Relaxed structures from a DFT study of these cases:
- the reaction Hf* + F* + HBr(g) → HfBr* + HF(g) at a top Hf atom (originally bonded to 6 F) on amorphous HfF4
- the reaction HfBr* + 3 F* → Hf vacancy + HfF3Br(g) at a top Hf atom (originally bonded to 6 F) on amorphous HfF4
- the reaction Hf* + 4 F* → Hf vacancy + HfF4(g) at a top Hf atom (originally bonded to 6 F) on amorphous HfF4
- the reaction Hf* + 4 F* + HBr(g) → Hf vacancy + HfF3Br(g) + HF(g) at a top Hf atom (originally bonded to 6 F) on amorphous HfF4
- the reaction Hf* + F* + SiBr4(g) → HfBr* + SiFBr3(g) at a top Hf atom (originally bonded to 6 F) on amorphous HfF4
- the reaction Hf* + 4 F* + SiBr4(g) → Hf vacancy + HfF3Br(g) + SiFBr3(g) at a top Hf atom (originally bonded to 6 F) on amorphous HfF4
- a top Hf atom (originally bonded to 6 F) carrying 1 Br (the surface has 1 F fewer) on amorphous HfF4

They can include metastable forms and reference structures, such as a clean host or a free molecule. Learned potentials proposed many of the starting structures, and made any amorphous part.

A slab (1 Br, 83 F and 21 Hf atoms), relaxed in r2SCAN+rVV10 with the first 41 atoms held:
105
Lattice="11.8 0 0 0 11.8 0 0 0 30" pbc="T T F"
F 5.717 9.584 6
F 1.492 7.548 6.907
F 9.397 2.659 7.144
F 1.214 11.111 7.293
F 5.964 4.958 7.647
F 2.848 3.16 7.697
F 9.274 11.02 7.718
F 5.382 11.571 7.737
F 3.58 6.214 7.822
F 3.494 8.928 7.803
Hf 5.394 9.531 7.841
F 5.854 7.575 8.051
F 11.416 1.073 8.326
F 5.754 2.096 8.572
F 0.294 3.442 8.555
F 7.288 9.639 8.612
F 8.407 6.707 8.658
Hf 2.073 7.484 8.687
Hf 10.201 2.698 8.822
F 10.072 4.825 8.817
F 11.653 7.276 8.796
F 3.118 0.094 8.944
F 1.584 5.478 9.087
Hf 5.205 5.897 9.073
Hf 1.021 11.507 9.11
F 1.482 9.423 9.271
Hf 2.189 3.504 9.42
Hf 8.826 10.73 9.517
Hf 5.036 0.693 9.615
F 9.318 0.978 9.594
F 9.474 8.8 9.646
Hf 9.971 6.732 9.745
F 4.931 10.3 9.732
F 11.016 10.793 9.744
F 8.427 3.249 9.844
F 3.878 7.447 9.807
F 1.375 1.622 9.867
F 7.02 11.754 9.894
F 3.743 4.77 10.005
F 3.712 2.307 10.123
F 6.196 4.356 10.172
F 6.276 6.847 10.533
F 10.864 2.771 10.876
F 1.663 7.326 10.863
F 10.912 5.329 10.995
F 1.72 11.216 11.131
F 6.021 1.928 11.169
F 11.093 7.775 11.23
F 1.292 3.807 11.307
F 8.685 6.656 11.336
F 4.148 0.241 11.476
Hf 7.342 3.403 11.54
F 7.391 8.91 11.534
F 9.025 11.046 11.599
F 8.41 1.655 12.018
F 11.289 0.404 12.115
F 9.149 4.09 12.21
F 6.879 5.179 12.376
Hf 11.332 3.988 12.482
Hf 6.97 7.287 12.494
F 2.308 9.229 12.497
F 4.933 7.177 12.637
Hf 0.802 7.778 12.627
F 0.619 5.715 12.828
F 11.576 9.578 12.811
Hf 2.887 11.155 12.793
F 4.638 10.103 12.869
F 2.373 1.366 13.037
Hf 9.675 0.49 13.117
F 4.185 4.457 13.284
F 10.512 2.387 13.457
F 6.789 2.955 13.503
F 2.515 6.93 13.54
F 10.858 7.356 13.632
F 1.106 3.385 13.749
F 4.609 1.494 13.807
F 8.466 6.962 13.87
F 6.683 8.816 13.929
F 9.484 10.431 14.034
F 6.557 11.54 13.966
F 1.273 11.066 14.07
F 10.434 4.869 14.19
Hf 3.086 2.9 14.315
F 6.143 6.25 14.45
Hf 4.168 6.267 14.515
F 8.375 1.229 14.618
F 0.955 8.541 14.671
F 10.938 0.283 14.781
F 3.575 11.002 14.787
F 4.246 8.385 14.868
Hf 5.423 10.073 14.904
Hf 11.413 10.071 14.902
Hf 6.374 1.654 15.05
F 2.79 4.745 15.161
Hf 9.973 6.53 15.314
F 4.902 3.109 15.449
F 10.16 8.564 15.693
F 2.499 1.951 15.81
F 5.512 0.125 16.065
F 11.626 6.281 16.175
F 4.303 6.332 16.386
F 6.209 9.447 16.493
F 7.104 2.321 16.637
F 0.163 10.389 16.662
Br 8.325 5.688 16.94

A slab (1 Br, 83 F and 21 Hf atoms), relaxed in r2SCAN+rVV10 with the first 41 atoms held:
105
Lattice="11.8 0 0 0 11.8 0 0 0 30" pbc="T T F"
F 5.717 9.584 6
F 1.492 7.548 6.907
F 9.397 2.659 7.144
F 1.214 11.111 7.293
F 5.964 4.958 7.647
F 2.848 3.16 7.697
F 9.274 11.02 7.718
F 5.382 11.571 7.737
F 3.58 6.214 7.822
F 3.494 8.928 7.803
Hf 5.394 9.531 7.841
F 5.854 7.575 8.051
F 11.416 1.073 8.326
F 5.754 2.096 8.572
F 0.294 3.442 8.555
F 7.288 9.639 8.612
F 8.407 6.707 8.658
Hf 2.073 7.484 8.687
Hf 10.201 2.698 8.822
F 10.072 4.825 8.817
F 11.653 7.276 8.796
F 3.118 0.094 8.944
F 1.584 5.478 9.087
Hf 5.205 5.897 9.073
Hf 1.021 11.507 9.11
F 1.482 9.423 9.271
Hf 2.189 3.504 9.42
Hf 8.826 10.73 9.517
Hf 5.036 0.693 9.615
F 9.318 0.978 9.594
F 9.474 8.8 9.646
Hf 9.971 6.732 9.745
F 4.931 10.3 9.732
F 11.016 10.793 9.744
F 8.427 3.249 9.844
F 3.878 7.447 9.807
F 1.375 1.622 9.867
F 7.02 11.754 9.894
F 3.743 4.77 10.005
F 3.712 2.307 10.123
F 6.196 4.356 10.172
F 6.274 6.847 10.534
F 10.865 2.768 10.877
F 1.661 7.327 10.862
F 10.912 5.325 10.992
F 1.717 11.217 11.131
F 6.021 1.928 11.168
F 11.086 7.763 11.247
F 1.292 3.802 11.307
F 8.68 6.647 11.328
F 4.144 0.242 11.474
Hf 7.341 3.405 11.541
F 7.395 8.91 11.526
F 9.024 11.047 11.598
F 8.409 1.655 12.018
F 11.288 0.402 12.122
F 9.148 4.087 12.208
F 6.879 5.18 12.382
Hf 11.331 3.987 12.482
Hf 6.973 7.291 12.492
F 2.309 9.231 12.493
F 4.938 7.174 12.64
Hf 0.809 7.776 12.63
F 0.625 5.71 12.82
F 11.571 9.569 12.814
Hf 2.884 11.159 12.793
F 4.636 10.11 12.867
F 2.37 1.371 13.035
Hf 9.672 0.49 13.119
F 4.191 4.458 13.284
F 10.511 2.387 13.46
F 6.786 2.952 13.502
F 2.52 6.927 13.541
F 10.894 7.341 13.674
F 4.605 1.488 13.809
F 1.102 3.39 13.752
F 8.483 6.989 13.849
F 6.68 8.824 13.921
F 9.482 10.429 14.03
F 6.557 11.541 13.967
F 1.264 11.075 14.063
F 10.414 4.881 14.184
Hf 3.086 2.902 14.313
Hf 4.176 6.27 14.518
F 6.154 6.261 14.464
F 8.374 1.227 14.618
F 0.975 8.561 14.671
F 10.93 0.279 14.79
F 3.568 10.998 14.789
F 4.249 8.388 14.865
Hf 5.421 10.076 14.902
Hf 11.41 10.07 14.901
Hf 6.372 1.655 15.052
F 2.8 4.744 15.16
Hf 9.953 6.524 15.33
F 4.899 3.107 15.448
F 10.145 8.561 15.689
F 2.486 1.968 15.812
F 5.507 0.131 16.066
F 8.496 5.941 16.353
F 4.279 6.349 16.39
F 6.222 9.457 16.485
F 7.109 2.337 16.628
F 0.156 10.374 16.664
Br 0.087 6.03 16.8

A slab (1 Br, 83 F and 21 Hf atoms), relaxed in r2SCAN+rVV10 with the first 41 atoms held:
105
Lattice="11.8 0 0 0 11.8 0 0 0 30" pbc="T T F"
F 5.717 9.584 6
F 1.492 7.548 6.907
F 9.397 2.659 7.144
F 1.214 11.111 7.293
F 5.964 4.958 7.647
F 2.848 3.16 7.697
F 9.274 11.02 7.718
F 5.382 11.571 7.737
F 3.58 6.214 7.822
F 3.494 8.928 7.803
Hf 5.394 9.531 7.841
F 5.854 7.575 8.051
F 11.416 1.073 8.326
F 5.754 2.096 8.572
F 0.294 3.442 8.555
F 7.288 9.639 8.612
F 8.407 6.707 8.658
Hf 2.073 7.484 8.687
Hf 10.201 2.698 8.822
F 10.072 4.825 8.817
F 11.653 7.276 8.796
F 3.118 0.094 8.944
F 1.584 5.478 9.087
Hf 5.205 5.897 9.073
Hf 1.021 11.507 9.11
F 1.482 9.423 9.271
Hf 2.189 3.504 9.42
Hf 8.826 10.73 9.517
Hf 5.036 0.693 9.615
F 9.318 0.978 9.594
F 9.474 8.8 9.646
Hf 9.971 6.732 9.745
F 4.931 10.3 9.732
F 11.016 10.793 9.744
F 8.427 3.249 9.844
F 3.878 7.447 9.807
F 1.375 1.622 9.867
F 7.02 11.754 9.894
F 3.743 4.77 10.005
F 3.712 2.307 10.123
F 6.196 4.356 10.172
F 6.267 6.846 10.538
F 10.881 2.757 10.865
F 1.619 7.357 10.879
F 10.925 5.311 10.964
F 1.747 11.211 11.123
F 6.017 1.922 11.161
F 1.303 3.847 11.306
F 8.661 6.611 11.311
F 11.025 7.724 11.353
F 4.178 0.238 11.468
Hf 7.338 3.392 11.539
F 7.406 8.89 11.549
F 9.016 11.042 11.589
F 8.406 1.644 12.012
F 11.286 0.404 12.091
F 9.147 4.074 12.181
F 6.868 5.156 12.39
Hf 11.333 3.983 12.463
Hf 6.974 7.266 12.496
F 2.351 9.231 12.5
F 4.937 7.144 12.643
Hf 0.809 7.803 12.673
F 11.649 9.612 12.808
Hf 2.92 11.167 12.783
F 2.399 1.411 12.946
F 0.518 5.769 12.867
F 4.677 10.114 12.87
Hf 9.682 0.482 13.108
F 4.19 4.43 13.269
F 10.518 2.382 13.439
F 6.762 2.913 13.494
F 2.503 6.889 13.539
F 1.107 3.401 13.729
F 4.583 1.392 13.83
F 8.504 6.913 13.829
F 10.932 7.539 13.946
F 6.689 8.776 13.948
F 9.568 10.407 13.972
F 1.278 11.19 13.99
F 6.59 11.49 14
F 10.403 4.85 14.13
Hf 3.084 2.876 14.289
Hf 4.175 6.238 14.515
F 6.156 6.229 14.469
F 8.379 1.22 14.606
F 1.103 8.655 14.691
F 10.93 0.304 14.791
F 4.242 8.344 14.849
F 3.542 10.915 14.792
Hf 5.411 10.035 14.915
Hf 11.505 10.125 14.909
Hf 6.371 1.604 15.044
F 2.8 4.717 15.153
F 4.896 3.063 15.42
Hf 9.873 6.391 15.37
F 2.455 1.931 15.767
F 5.481 0.082 16.06
F 8.52 5.511 16.328
F 11.451 5.986 16.317
F 4.294 6.309 16.385
Br 9.734 8.777 16.534
F 6.16 9.395 16.517
F 0.481 10.587 16.548
F 7.082 2.246 16.646

A slab (80 F and 20 Hf atoms), relaxed in r2SCAN+rVV10 with the first 41 atoms held:
100
Lattice="11.8 0 0 0 11.8 0 0 0 30" pbc="T T F"
F 5.717 9.584 6
F 1.492 7.548 6.907
F 9.397 2.659 7.144
F 1.214 11.111 7.293
F 5.964 4.958 7.647
F 2.848 3.16 7.697
F 9.274 11.02 7.718
F 5.382 11.571 7.737
F 3.58 6.214 7.822
F 3.494 8.928 7.803
Hf 5.394 9.531 7.841
F 5.854 7.575 8.051
F 11.416 1.073 8.326
F 5.754 2.096 8.572
F 0.294 3.442 8.555
F 7.288 9.639 8.612
F 8.407 6.707 8.658
Hf 2.073 7.484 8.687
Hf 10.201 2.698 8.822
F 10.072 4.825 8.817
F 11.653 7.276 8.796
F 3.118 0.094 8.944
F 1.584 5.478 9.087
Hf 5.205 5.897 9.073
Hf 1.021 11.507 9.11
F 1.482 9.423 9.271
Hf 2.189 3.504 9.42
Hf 8.826 10.73 9.517
Hf 5.036 0.693 9.615
F 9.318 0.978 9.594
F 9.474 8.8 9.646
Hf 9.971 6.732 9.745
F 4.931 10.3 9.732
F 11.016 10.793 9.744
F 8.427 3.249 9.844
F 3.878 7.447 9.807
F 1.375 1.622 9.867
F 7.02 11.754 9.894
F 3.743 4.77 10.005
F 3.712 2.307 10.123
F 6.196 4.356 10.172
F 6.174 6.859 10.624
F 1.473 7.378 10.756
F 10.806 2.848 10.859
F 11.15 5.395 10.896
F 1.615 11.152 11.084
F 6.06 1.944 11.173
F 1.29 3.499 11.315
F 8.682 6.579 11.27
F 4.04 0.163 11.493
F 7.512 8.98 11.457
Hf 7.386 3.445 11.566
F 10.995 7.778 11.566
F 9.048 11.183 11.561
F 8.5 1.75 12.033
F 11.378 0.579 12.071
F 9.233 4.192 12.222
Hf 11.425 4.055 12.444
F 6.949 5.191 12.449
F 1.349 5.419 12.487
Hf 7.117 7.369 12.47
F 1.776 9.207 12.632
F 3.007 7.12 12.652
Hf 0.853 7.349 12.685
F 4.285 9.867 12.847
Hf 2.676 11.09 12.759
Hf 9.781 0.564 13.1
F 2.254 1.295 13.109
F 3.894 4.446 13.325
F 5.33 6.764 13.295
F 11.088 5.801 13.434
F 10.523 2.517 13.515
F 6.775 2.923 13.511
F 4.522 1.56 13.695
F 9.898 10.399 13.659
F 1.052 3.39 13.848
F 8.45 7.141 13.783
F 6.496 8.879 13.84
F 0.951 11.065 13.893
F 6.227 11.459 13.851
F 11.601 8.495 14.141
Hf 2.992 2.804 14.41
Hf 3.648 6.254 14.409
F 8.23 0.956 14.47
F 1.686 6.896 14.628
F 3.364 11.035 14.727
Hf 6.267 1.529 14.948
F 3.912 8.344 14.918
Hf 5.169 9.985 14.876
F 10.78 0.368 14.987
Hf 11.338 10.191 15.23
F 2.71 4.628 15.379
F 4.794 2.939 15.515
F 4.892 6.085 15.817
F 2.342 1.818 15.86
F 5.359 0.04 16.01
F 9.95 9.766 16.425
F 1.008 10.013 16.402
F 7.099 2.16 16.501
F 5.909 9.336 16.468

A slab (80 F and 20 Hf atoms), relaxed in r2SCAN+rVV10 with the first 41 atoms held:
100
Lattice="11.8 0 0 0 11.8 0 0 0 30" pbc="T T F"
F 5.717 9.584 6
F 1.492 7.548 6.907
F 9.397 2.659 7.144
F 1.214 11.111 7.293
F 5.964 4.958 7.647
F 2.848 3.16 7.697
F 9.274 11.02 7.718
F 5.382 11.571 7.737
F 3.58 6.214 7.822
F 3.494 8.928 7.803
Hf 5.394 9.531 7.841
F 5.854 7.575 8.051
F 11.416 1.073 8.326
F 5.754 2.096 8.572
F 0.294 3.442 8.555
F 7.288 9.639 8.612
F 8.407 6.707 8.658
Hf 2.073 7.484 8.687
Hf 10.201 2.698 8.822
F 10.072 4.825 8.817
F 11.653 7.276 8.796
F 3.118 0.094 8.944
F 1.584 5.478 9.087
Hf 5.205 5.897 9.073
Hf 1.021 11.507 9.11
F 1.482 9.423 9.271
Hf 2.189 3.504 9.42
Hf 8.826 10.73 9.517
Hf 5.036 0.693 9.615
F 9.318 0.978 9.594
F 9.474 8.8 9.646
Hf 9.971 6.732 9.745
F 4.931 10.3 9.732
F 11.016 10.793 9.744
F 8.427 3.249 9.844
F 3.878 7.447 9.807
F 1.375 1.622 9.867
F 7.02 11.754 9.894
F 3.743 4.77 10.005
F 3.712 2.307 10.123
F 6.196 4.356 10.172
F 6.181 6.866 10.58
F 10.889 2.731 10.864
F 11.045 5.307 10.914
F 1.486 7.307 10.865
F 1.76 11.175 11.106
F 6.074 1.95 11.163
F 8.608 6.474 11.221
F 1.299 3.903 11.305
F 10.872 7.665 11.437
F 4.188 0.198 11.468
F 7.545 8.921 11.462
Hf 7.345 3.452 11.567
F 9.04 11.127 11.587
F 8.483 1.737 12.038
F 11.315 0.48 12.155
F 9.233 4.164 12.286
Hf 11.367 3.947 12.414
F 2.427 9.102 12.438
F 6.81 5.167 12.458
Hf 7.065 7.32 12.458
F 0.027 9.654 12.521
Hf 0.71 7.743 12.673
F 4.013 3.782 12.757
Hf 2.944 11.038 12.756
F 2.363 1.235 12.948
F 4.741 10.066 12.852
F 5.101 7.003 13.042
Hf 9.688 0.518 13.142
F 11.784 5.788 13.216
F 2.388 6.644 13.303
F 10.527 2.467 13.528
F 6.815 2.923 13.506
F 1.106 3.38 13.673
F 4.65 1.269 13.814
F 8.362 6.863 13.756
F 6.73 8.831 13.902
F 9.554 10.363 13.891
F 10.84 8.085 14.043
F 6.704 11.532 13.974
F 1.326 11.028 14.075
Hf 3.13 2.731 14.177
F 1.251 8.573 14.555
F 8.447 1.258 14.655
Hf 11.464 9.952 14.657
F 10.959 0.188 14.768
Hf 3.877 6.456 14.761
F 3.618 10.937 14.758
F 4.258 8.481 14.932
Hf 5.512 10.107 14.893
Hf 6.404 1.639 15.044
F 2.943 4.636 14.968
F 5.53 5.724 15.299
F 4.879 2.984 15.375
F 2.43 1.819 15.7
F 5.579 0.088 16.069
F 3.008 6.84 16.382
F 6.255 9.411 16.472
F 11.296 9.725 16.504
F 7.096 2.322 16.641

A slab (80 F and 20 Hf atoms), relaxed in r2SCAN+rVV10 with the first 41 atoms held:
100
Lattice="11.8 0 0 0 11.8 0 0 0 30" pbc="T T F"
F 5.717 9.584 6
F 1.492 7.548 6.907
F 9.397 2.659 7.144
F 1.214 11.111 7.293
F 5.964 4.958 7.647
F 2.848 3.16 7.697
F 9.274 11.02 7.718
F 5.382 11.571 7.737
F 3.58 6.214 7.822
F 3.494 8.928 7.803
Hf 5.394 9.531 7.841
F 5.854 7.575 8.051
F 11.416 1.073 8.326
F 5.754 2.096 8.572
F 0.294 3.442 8.555
F 7.288 9.639 8.612
F 8.407 6.707 8.658
Hf 2.073 7.484 8.687
Hf 10.201 2.698 8.822
F 10.072 4.825 8.817
F 11.653 7.276 8.796
F 3.118 0.094 8.944
F 1.584 5.478 9.087
Hf 5.205 5.897 9.073
Hf 1.021 11.507 9.11
F 1.482 9.423 9.271
Hf 2.189 3.504 9.42
Hf 8.826 10.73 9.517
Hf 5.036 0.693 9.615
F 9.318 0.978 9.594
F 9.474 8.8 9.646
Hf 9.971 6.732 9.745
F 4.931 10.3 9.732
F 11.016 10.793 9.744
F 8.427 3.249 9.844
F 3.878 7.447 9.807
F 1.375 1.622 9.867
F 7.02 11.754 9.894
F 3.743 4.77 10.005
F 3.712 2.307 10.123
F 6.196 4.356 10.172
F 6.239 6.865 10.543
F 1.446 7.423 10.737
F 10.872 2.772 10.835
F 11.111 5.355 10.935
F 1.64 11.099 11.097
F 6.047 1.93 11.168
F 8.649 6.524 11.245
F 1.307 3.84 11.323
F 4.051 0.18 11.464
F 10.939 7.725 11.505
F 7.51 8.943 11.505
Hf 7.363 3.408 11.58
F 9.087 11.1 11.576
F 11.352 0.613 12.045
F 8.511 1.736 12.041
F 9.235 4.188 12.236
Hf 11.353 3.916 12.414
F 6.863 5.148 12.471
F 2.453 6.133 12.489
Hf 7.069 7.318 12.45
F 2.151 9.03 12.598
Hf 0.819 7.466 12.661
F 5.031 6.869 12.829
Hf 2.74 11.059 12.772
F 4.454 9.952 12.852
F 2.286 1.283 13.08
Hf 9.8 0.479 13.156
F 4.011 4.282 13.257
F 11.633 5.723 13.316
F 10.482 2.533 13.548
F 6.737 2.862 13.508
F 1.114 3.433 13.707
F 8.396 6.964 13.742
F 4.543 1.377 13.766
F 11.618 8.638 13.838
F 1.008 10.957 13.771
F 6.48 8.703 13.915
F 9.821 10.439 13.902
F 6.411 11.348 13.98
Hf 3.669 6.205 14.23
Hf 3.051 2.756 14.374
F 8.291 1.043 14.518
F 1.797 7.063 14.522
F 3.386 10.933 14.749
F 10.962 0.482 14.817
F 4.019 8.212 14.803
Hf 5.204 9.934 14.913
Hf 6.315 1.471 15.001
F 2.737 4.654 15.255
F 5.153 5.838 15.338
F 4.81 2.884 15.498
Hf 11.499 10.27 15.498
F 2.299 1.872 15.835
F 1.362 9.416 15.881
F 5.362 11.789 16.036
F 10.23 9.038 16.154
F 5.828 9.248 16.534
F 7.066 2.096 16.588
F 11.57 11.27 17.094

A slab (80 F and 20 Hf atoms), relaxed in r2SCAN+rVV10 with the first 41 atoms held:
100
Lattice="11.8 0 0 0 11.8 0 0 0 30" pbc="T T F"
F 5.717 9.584 6
F 1.492 7.548 6.907
F 9.397 2.659 7.144
F 1.214 11.111 7.293
F 5.964 4.958 7.647
F 2.848 3.16 7.697
F 9.274 11.02 7.718
F 5.382 11.571 7.737
F 3.58 6.214 7.822
F 3.494 8.928 7.803
Hf 5.394 9.531 7.841
F 5.854 7.575 8.051
F 11.416 1.073 8.326
F 5.754 2.096 8.572
F 0.294 3.442 8.555
F 7.288 9.639 8.612
F 8.407 6.707 8.658
Hf 2.073 7.484 8.687
Hf 10.201 2.698 8.822
F 10.072 4.825 8.817
F 11.653 7.276 8.796
F 3.118 0.094 8.944
F 1.584 5.478 9.087
Hf 5.205 5.897 9.073
Hf 1.021 11.507 9.11
F 1.482 9.423 9.271
Hf 2.189 3.504 9.42
Hf 8.826 10.73 9.517
Hf 5.036 0.693 9.615
F 9.318 0.978 9.594
F 9.474 8.8 9.646
Hf 9.971 6.732 9.745
F 4.931 10.3 9.732
F 11.016 10.793 9.744
F 8.427 3.249 9.844
F 3.878 7.447 9.807
F 1.375 1.622 9.867
F 7.02 11.754 9.894
F 3.743 4.77 10.005
F 3.712 2.307 10.123
F 6.196 4.356 10.172
F 6.168 6.848 10.633
F 1.496 7.393 10.743
F 10.832 2.778 10.849
F 11 5.396 10.994
F 1.67 11.159 11.103
F 6.017 1.915 11.164
F 1.314 3.723 11.304
F 8.691 6.613 11.276
F 4.082 0.221 11.476
F 7.477 8.97 11.46
Hf 7.347 3.408 11.554
F 9.034 11.103 11.569
F 11.07 7.782 11.673
F 8.41 1.658 12.037
F 11.324 0.464 12.092
F 9.156 4.07 12.16
F 6.955 5.175 12.441
Hf 11.317 3.991 12.507
Hf 7.131 7.356 12.481
F 3.02 6.912 12.579
F 2.07 9.236 12.615
Hf 1.003 7.527 12.675
F 0.934 5.571 12.772
Hf 2.773 11.181 12.775
F 4.435 10.004 12.852
Hf 9.718 0.506 13.108
F 2.254 1.347 13.059
F 3.897 4.431 13.338
F 5.353 6.743 13.322
F 10.477 2.391 13.504
F 6.704 2.896 13.499
F 4.475 1.435 13.793
F 1.064 3.334 13.821
F 8.482 7.148 13.777
F 9.84 10.374 13.758
F 1.002 11.035 13.84
F 10.637 5.102 13.892
F 6.537 8.865 13.871
F 6.346 11.469 13.924
F 11.705 8.578 14.108
Hf 2.977 2.811 14.412
Hf 3.692 6.247 14.442
F 8.264 1.038 14.55
F 1.801 7.056 14.641
F 3.371 10.974 14.761
F 3.998 8.337 14.861
Hf 5.226 10.003 14.896
F 10.815 0.368 14.993
Hf 6.281 1.548 14.997
Hf 11.393 10.242 15.256
F 2.677 4.654 15.365
F 4.8 2.979 15.483
F 2.346 1.821 15.867
F 4.907 6.05 15.866
F 5.361 0.045 16.035
F 1.074 10.134 16.419
F 5.926 9.328 16.496
F 10.067 9.697 16.47
F 7.052 2.17 16.581

A slab (80 F and 20 Hf atoms), relaxed in r2SCAN+rVV10 with the first 41 atoms held:
100
Lattice="11.8 0 0 0 11.8 0 0 0 30" pbc="T T F"
F 5.717 9.584 6
F 1.492 7.548 6.907
F 9.397 2.659 7.144
F 1.214 11.111 7.293
F 5.964 4.958 7.647
F 2.848 3.16 7.697
F 9.274 11.02 7.718
F 5.382 11.571 7.737
F 3.58 6.214 7.822
F 3.494 8.928 7.803
Hf 5.394 9.531 7.841
F 5.854 7.575 8.051
F 11.416 1.073 8.326
F 5.754 2.096 8.572
F 0.294 3.442 8.555
F 7.288 9.639 8.612
F 8.407 6.707 8.658
Hf 2.073 7.484 8.687
Hf 10.201 2.698 8.822
F 10.072 4.825 8.817
F 11.653 7.276 8.796
F 3.118 0.094 8.944
F 1.584 5.478 9.087
Hf 5.205 5.897 9.073
Hf 1.021 11.507 9.11
F 1.482 9.423 9.271
Hf 2.189 3.504 9.42
Hf 8.826 10.73 9.517
Hf 5.036 0.693 9.615
F 9.318 0.978 9.594
F 9.474 8.8 9.646
Hf 9.971 6.732 9.745
F 4.931 10.3 9.732
F 11.016 10.793 9.744
F 8.427 3.249 9.844
F 3.878 7.447 9.807
F 1.375 1.622 9.867
F 7.02 11.754 9.894
F 3.743 4.77 10.005
F 3.712 2.307 10.123
F 6.196 4.356 10.172
F 6.192 6.862 10.566
F 10.899 2.743 10.86
F 11.072 5.304 10.905
F 1.465 7.317 10.855
F 1.745 11.199 11.103
F 6.068 1.963 11.169
F 8.607 6.44 11.212
F 1.33 3.891 11.325
F 10.85 7.661 11.443
F 7.559 8.903 11.442
F 4.176 0.218 11.47
Hf 7.365 3.447 11.572
F 9.047 11.124 11.584
F 8.496 1.738 12.033
F 11.331 0.497 12.131
F 9.25 4.161 12.288
Hf 11.379 3.955 12.418
Hf 7.072 7.308 12.448
F 2.393 9.118 12.417
F 6.822 5.147 12.462
F 11.797 9.664 12.52
Hf 0.694 7.752 12.674
Hf 2.923 11.05 12.747
F 4.697 10.05 12.819
F 2.382 1.284 13.006
F 5.122 6.933 13.004
Hf 9.709 0.513 13.13
F 11.739 5.792 13.223
F 3.97 4.371 13.3
F 2.33 6.619 13.273
F 10.548 2.468 13.529
F 6.812 2.91 13.517
F 1.132 3.429 13.701
F 8.37 6.852 13.743
F 4.645 1.426 13.761
F 6.736 8.827 13.865
F 9.555 10.369 13.89
F 6.606 11.508 13.957
F 10.83 8.088 14.054
F 1.313 11.044 14.065
Hf 3.1 2.763 14.328
F 1.241 8.596 14.541
F 8.424 1.193 14.62
Hf 3.874 6.221 14.656
Hf 11.459 9.951 14.667
F 3.613 10.952 14.73
F 10.966 0.196 14.759
F 4.296 8.36 14.841
Hf 5.463 10.017 14.881
Hf 6.392 1.589 15.047
F 2.818 4.513 15.361
F 5.547 5.709 15.371
F 4.859 2.912 15.514
F 2.374 1.784 15.756
F 5.527 0.056 16.051
F 2.916 6.834 16.162
F 6.252 9.393 16.466
F 11.284 9.746 16.515
F 7.143 2.25 16.626

A slab (80 F and 20 Hf atoms), relaxed in r2SCAN+rVV10 with the first 41 atoms held:
100
Lattice="11.8 0 0 0 11.8 0 0 0 30" pbc="T T F"
F 5.717 9.584 6
F 1.492 7.548 6.907
F 9.397 2.659 7.144
F 1.214 11.111 7.293
F 5.964 4.958 7.647
F 2.848 3.16 7.697
F 9.274 11.02 7.718
F 5.382 11.571 7.737
F 3.58 6.214 7.822
F 3.494 8.928 7.803
Hf 5.394 9.531 7.841
F 5.854 7.575 8.051
F 11.416 1.073 8.326
F 5.754 2.096 8.572
F 0.294 3.442 8.555
F 7.288 9.639 8.612
F 8.407 6.707 8.658
Hf 2.073 7.484 8.687
Hf 10.201 2.698 8.822
F 10.072 4.825 8.817
F 11.653 7.276 8.796
F 3.118 0.094 8.944
F 1.584 5.478 9.087
Hf 5.205 5.897 9.073
Hf 1.021 11.507 9.11
F 1.482 9.423 9.271
Hf 2.189 3.504 9.42
Hf 8.826 10.73 9.517
Hf 5.036 0.693 9.615
F 9.318 0.978 9.594
F 9.474 8.8 9.646
Hf 9.971 6.732 9.745
F 4.931 10.3 9.732
F 11.016 10.793 9.744
F 8.427 3.249 9.844
F 3.878 7.447 9.807
F 1.375 1.622 9.867
F 7.02 11.754 9.894
F 3.743 4.77 10.005
F 3.712 2.307 10.123
F 6.196 4.356 10.172
F 6.262 6.842 10.521
F 10.906 2.748 10.868
F 11.091 5.313 10.903
F 1.557 7.289 10.889
F 1.681 11.176 11.11
F 6.06 1.952 11.169
F 8.646 6.486 11.222
F 1.335 3.889 11.337
F 10.942 7.683 11.401
F 4.1 0.263 11.463
F 7.463 8.906 11.484
Hf 7.362 3.435 11.559
F 9.055 11.115 11.58
F 8.497 1.741 12.037
F 11.325 0.459 12.166
F 9.257 4.173 12.287
Hf 11.365 3.972 12.418
F 6.883 5.173 12.404
Hf 7.037 7.309 12.506
F 2.197 9.167 12.543
F 4.916 7.149 12.641
Hf 0.728 7.738 12.666
F 4.537 10.101 12.838
Hf 2.814 11.162 12.786
F 11.392 9.402 12.955
F 2.328 1.386 13.06
Hf 9.698 0.5 13.159
F 11.695 5.861 13.23
F 4.178 4.447 13.269
F 2.359 6.691 13.423
F 10.57 2.484 13.528
F 6.78 2.944 13.498
F 8.579 7.178 13.618
F 1.127 3.538 13.722
F 4.588 1.511 13.791
F 6.575 8.85 13.898
F 1.193 10.99 13.944
F 9.4 10.498 13.994
F 6.499 11.533 13.968
Hf 3.099 2.915 14.331
Hf 4.168 6.299 14.458
F 6.146 6.273 14.468
F 8.357 1.246 14.599
F 0.654 8.224 14.688
F 4.064 8.404 14.743
F 10.903 0.261 14.85
F 3.505 11.051 14.765
Hf 5.323 10.065 14.887
Hf 6.354 1.627 15.044
Hf 11.329 10.012 15.045
F 2.839 4.753 15.19
F 4.89 3.084 15.466
F 2.427 2.003 15.811
F 10.101 8.973 16.012
F 5.471 0.11 16.059
F 4.288 6.437 16.327
F 5.918 9.362 16.513
F 0.614 10.423 16.52
F 7.091 2.278 16.634
